Relaxed crystal structures

BaHgS2 (I4/mcm), relaxed in r2SCAN+rVV10:
{"group": "I4/mcm", "cell": {"a": 7.53, "c": 7.952}, "sites": [["Ba", "4a", 0, 0, 0.25], ["Hg", "4d", 0, 0.5, 0], ["S", "8h", 0.2185, 0.7185, 0]]}

RaHgTe2 (I4/mcm), relaxed in r2SCAN+rVV10:
{"group": "I4/mcm", "cell": {"a": 8.467, "c": 8.935}, "sites": [["Ra", "4a", 0, 0, 0.25], ["Hg", "4d", 0, 0.5, 0], ["Te", "8h", 0.2198, 0.7198, 0]]}

BaHgS2 (Pa-3), relaxed in r2SCAN+rVV10:
{"group": "Pa-3", "cell": {"a": 7.786}, "sites": [["Ba", "4a", 0, 0, 0], ["Hg", "4b", 0.5, 0.5, 0.5], ["S", "8c", 0.3266, 0.3266, 0.3266]]}

BaHgTe2 (Pa-3), relaxed in r2SCAN+rVV10:
{"group": "Pa-3", "cell": {"a": 8.563}, "sites": [["Ba", "4a", 0, 0, 0], ["Hg", "4b", 0.5, 0.5, 0.5], ["Te", "8c", 0.3211, 0.3211, 0.3211]]}

BaHgTe2 (Pca21), relaxed in r2SCAN+rVV10:
{"group": "Pca2_1", "cell": {"a": 8.585, "b": 8.357, "c": 8.351}, "sites": [["Ba", "4a", 0.0523, 0.2177, 0], ["Hg", "4a", 0.0711, 0.7269, 0.0194], ["Te", "4a", 0.1364, 0.4415, 0.3537], ["Te", "4a", 0.2291, 0.9156, 0.2248]]}

BaHgTe2 (P21/c), relaxed in r2SCAN+rVV10:
{"group": "P2_1/c", "cell": {"a": 8.509, "b": 8.708, "c": 8.262, "beta": 101.56}, "sites": [["Ba", "4e", 0.2882, 0.0562, 0.1844], ["Hg", "4e", 0.229, 0.5774, 0.1549], ["Te", "4e", 0.0645, 0.3655, 0.2796], ["Te", "4e", 0.4214, 0.7675, 0.4915]]}

BaHgO2 (P63/mcm), relaxed in r2SCAN+rVV10:
{"group": "P6_3/mcm", "cell": {"a": 6.757, "c": 12.487}, "sites": [["Ba", "2a", 0, 0, 0.25], ["Ba", "4c", "1/3", "2/3", 0.25], ["Hg", "6f", 0.5, 0, 0], ["O", "12k", 0.3415, 0, 0.1343]]}

BaHgSe2 (Pca21), relaxed in r2SCAN+rVV10:
{"group": "Pca2_1", "cell": {"a": 8.08, "b": 7.856, "c": 7.795}, "sites": [["Ba", "4a", 0.0558, 0.216, 0], ["Hg", "4a", 0.0745, 0.7228, 0.0225], ["Se", "4a", 0.1329, 0.4411, 0.3569], ["Se", "4a", 0.2308, 0.9132, 0.2251]]}

BaHgSe2 (Pca21), relaxed in r2SCANh:
{"group": "Pca2_1", "cell": {"a": 8.162, "b": 8.012, "c": 7.946}, "sites": [["Ba", "4a", 0.0469, 0.2247, 0], ["Hg", "4a", 0.0623, 0.7305, 0.0153], ["Se", "4a", 0.1347, 0.4351, 0.3513], ["Se", "4a", 0.219, 0.9126, 0.2104]]}
